Relaxed structures: Si0.40625Ge0.59375/Si0.78125Ge0.21875 on Si0.5Ge0.5(001)

Each layer is strained to the substrate's lattice, and an alloy is one quasirandom cell.

A superlattice of the two layers (Ge38Si58), relaxed in r2SCAN:
96
Lattice="7.8362 0 0 0 7.8362 0 0 0 32.9571" pbc="T T T"
Si 3.927 3.911 0.64
Si 0.014 0.002 0.68
Si 3.905 0.006 0.658
Ge 7.825 3.914 0.654
Ge 1.991 3.921 2.037
Si 1.965 7.834 2.008
Ge 5.871 0.025 2.051
Ge 5.843 3.891 2.073
Ge 1.964 1.923 3.427
Ge 1.992 5.915 3.442
Si 5.872 1.952 3.461
Ge 5.847 5.881 3.486
Ge 3.94 1.945 4.849
Ge 7.814 1.949 4.849
Ge 0.016 5.886 4.872
Si 3.905 5.888 4.869
Ge 7.834 0.004 6.321
Ge 0.029 3.912 6.29
Ge 3.889 3.94 6.251
Ge 3.92 7.811 6.281
Si 1.976 0.024 7.675
Si 1.973 3.892 7.679
Ge 5.865 3.949 7.686
Si 5.859 7.808 7.681
Si 1.996 1.955 9.03
Ge 1.99 5.88 9.034
Ge 5.842 1.925 9.059
Si 5.846 5.911 9.064
Ge 0.037 1.926 10.42
Si 3.885 1.952 10.442
Si 3.936 5.886 10.446
Ge 7.814 5.912 10.425
Si 0.027 0 11.836
Si 3.891 0.003 11.792
Si 3.92 3.916 11.764
Ge 7.832 3.92 11.815
Ge 5.868 0.027 13.176
Ge 1.999 3.929 13.185
Ge 5.834 3.892 13.205
Si 1.969 7.828 13.167
Ge 1.967 1.928 14.57
Si 5.869 1.95 14.589
Ge 1.995 5.912 14.603
Ge 5.844 5.886 14.613
Ge 3.946 1.926 15.99
Ge 7.808 1.957 15.987
Ge 0.003 5.879 16.018
Si 3.918 5.912 16.019
Si 7.826 0.008 17.385
Ge 3.922 3.938 17.379
Si 7.833 3.911 17.39
Si 3.928 7.82 17.391
Si 1.955 0.025 18.694
Si 1.937 3.894 18.73
Si 5.882 7.831 18.735
Si 5.9 3.923 18.753
Si 1.955 1.947 20.066
Si 5.883 1.954 20.074
Ge 1.95 5.891 20.073
Si 5.887 5.883 20.091
Si 3.915 1.93 21.395
Si 0.004 1.952 21.417
Si 3.937 5.906 21.43
Si 7.818 5.884 21.452
Si 3.921 0.012 22.782
Si 7.834 0.008 22.775
Si 0.022 3.911 22.757
Ge 3.894 3.907 22.762
Si 1.95 0.022 24.113
Si 5.886 0.025 24.118
Si 1.929 3.897 24.138
Ge 5.907 3.892 24.145
Si 5.91 1.926 25.5
Si 1.925 1.952 25.477
Ge 1.95 5.885 25.501
Ge 5.885 5.912 25.526
Ge 3.917 1.929 26.831
Si 0.001 1.949 26.863
Si 0.005 5.885 26.911
Si 3.912 5.904 26.883
Si 0.003 0.009 28.229
Ge 3.922 3.931 28.241
Si 7.832 3.907 28.221
Si 3.915 7.823 28.239
Si 1.957 0.024 29.561
Si 5.879 0.001 29.569
Si 1.93 3.893 29.579
Si 5.906 3.915 29.605
Si 5.88 1.945 30.927
Si 1.957 1.952 30.923
Ge 1.952 5.882 30.93
Si 5.883 5.889 30.925
Si 0.002 1.926 32.261
Si 3.917 1.953 32.261
Si 3.945 5.881 32.286
Si 7.808 5.909 32.285
